Relaxed structures from a DFT study of an SnS-type monolayer of SnS; at +4% strain along the zigzag axis with the other axis held

They can include metastable forms, forms that only their symmetry keeps from distorting, and reference structures, such as a clean host or a free molecule. Many lattices were held, and may come from another functional.

A free-standing sheet (2 S and 2 Sn atoms), relaxed in r2SCAN+rVV10:
4
Lattice="4.3359 0 0 0 4.1233 0 0 0 17" pbc="T T F"
Sn 2.365 2.062 7.119
S 0.197 0 7.358
S 2.365 2.062 9.642
Sn 0.197 0 9.881

A free-standing sheet (2 S and 2 Sn atoms), relaxed in r2SCAN+rVV10:
4
Lattice="4.3359 0 0 0 4.1233 0 0 0 17" pbc="T T F"
Sn 2.591 2.062 7.033
S 4.307 0 7.406
S 2.139 2.062 9.552
Sn 0.424 0 9.926

A free-standing sheet (2 S and 2 Sn atoms), relaxed in r2SCAN+rVV10:
4
Lattice="4.3359 0 0 0 4.1233 0 0 0 17" pbc="T T F"
Sn 2.024 2.062 7.048
S 0.245 0 7.412
S 2.317 2.062 9.588
Sn 0.538 0 9.952

A free-standing sheet (2 S and 2 Sn atoms), relaxed in r2SCAN+rVV10:
4
Lattice="4.3359 0 0 0 4.1233 0 0 0 17" pbc="T T F"
Sn 2.365 2.244 7.082
S 0.197 3.941 7.401
S 2.365 1.88 9.599
Sn 0.197 0.182 9.918

A free-standing sheet (2 S and 2 Sn atoms), relaxed in r2SCAN+rVV10 while held at one point of the path of reversal:
4
Lattice="4.3359 0 0 0 4.1233 0 0 0 17" pbc="T T F"
Sn 2.024 2.06 7.027
S 0.244 0.001 7.393
S 2.318 2.063 9.566
Sn 0.538 4.123 9.931

A free-standing sheet (2 S and 2 Sn atoms), relaxed in r2SCAN+rVV10 while held at one point of the path of reversal:
4
Lattice="4.3359 0 0 0 4.1233 0 0 0 17" pbc="T T F"
Sn 2.366 2.246 7.06
S 0.197 3.94 7.382
S 2.365 1.879 9.577
Sn 0.196 0.182 9.898

A free-standing sheet (2 S and 2 Sn atoms), relaxed in r2SCAN:
4
Lattice="4.4848 0 0 0 4.1043 0 0 0 17" pbc="T T F"
Sn 2.446 2.052 7.146
S 0.204 0 7.341
S 2.446 2.052 9.659
Sn 0.204 0 9.854

A free-standing sheet (2 S and 2 Sn atoms), relaxed in r2SCAN:
4
Lattice="4.4848 0 0 0 4.1043 0 0 0 17" pbc="T T F"
Sn 2.715 2.052 7.039
S 4.419 0 7.411
S 2.177 2.052 9.547
Sn 0.474 0 9.92

A free-standing sheet (2 S and 2 Sn atoms), relaxed in r2SCAN:
4
Lattice="4.4848 0 0 0 4.1043 0 0 0 17" pbc="T T F"
Sn 2.024 2.052 7.042
S 0.279 0 7.415
S 2.371 2.052 9.585
Sn 0.626 0 9.958

A free-standing sheet (2 S and 2 Sn atoms), relaxed in r2SCAN:
4
Lattice="4.4848 0 0 0 4.1043 0 0 0 17" pbc="T T F"
Sn 2.446 2.253 7.108
S 0.204 3.904 7.39
S 2.446 1.852 9.61
Sn 0.204 0.201 9.892

A free-standing sheet (2 S and 2 Sn atoms), relaxed in r2SCAN while held at one point of the path of reversal:
4
Lattice="4.4848 0 0 0 4.1043 0 0 0 17" pbc="T T F"
Sn 2.023 2.051 7.02
S 0.279 0.001 7.395
S 2.371 2.053 9.563
Sn 0.627 0 9.938

A free-standing sheet (2 S and 2 Sn atoms), relaxed in PBEsol:
4
Lattice="4.0879 0 0 0 4.2065 0 0 0 17" pbc="T T F"
Sn 2.328 2.103 7.126
S 0.087 0 7.331
S 2.131 2.103 9.669
Sn 0.284 0 9.874

A free-standing sheet (2 S and 2 Sn atoms), relaxed in PBEsol:
4
Lattice="4.0879 0 0 0 4.2065 0 0 0 17" pbc="T T F"
Sn 2.229 1.968 7.09
S 0.186 0.136 7.326
S 2.23 2.239 9.633
Sn 0.187 4.07 9.869

A free-standing sheet (2 S and 2 Sn atoms), relaxed in PBEsol:
4
Lattice="4.0879 0 0 0 4.2065 0 0 0 17" pbc="T T F"
Sn 2.229 2.103 7.14
S 0.186 0 7.316
S 2.23 2.103 9.684
Sn 0.187 0 9.86

A free-standing sheet (2 S and 2 Sn atoms), relaxed in PBEsol:
4
Lattice="4.0879 0 0 0 4.2065 0 0 0 17" pbc="T T F"
Sn 2.23 2.239 7.11
S 0.186 4.071 7.347
S 2.23 1.967 9.653
Sn 0.186 0.136 9.89

A free-standing sheet (2 S and 2 Sn atoms), relaxed in LDA:
4
Lattice="4.0279 0 0 0 4.1613 0 0 0 17" pbc="T T F"
Sn 2.275 2.081 7.12
S 0.105 0 7.348
S 2.119 2.081 9.652
Sn 0.261 0 9.88

A free-standing sheet (2 S and 2 Sn atoms), relaxed in LDA:
4
Lattice="4.0279 0 0 0 4.1613 0 0 0 17" pbc="T T F"
Sn 2.196 1.955 7.08
S 0.182 0.125 7.347
S 2.197 2.206 9.612
Sn 0.185 4.036 9.878

A free-standing sheet (2 S and 2 Sn atoms), relaxed in LDA:
4
Lattice="4.0279 0 0 0 4.1613 0 0 0 17" pbc="T T F"
Sn 2.197 2.081 7.128
S 0.183 0 7.339
S 2.197 2.081 9.661
Sn 0.183 0 9.872

A free-standing sheet (2 S and 2 Sn atoms), relaxed in LDA:
4
Lattice="4.0279 0 0 0 4.1613 0 0 0 17" pbc="T T F"
Sn 2.197 2.205 7.102
S 0.183 4.037 7.366
S 2.197 1.956 9.634
Sn 0.183 0.124 9.898
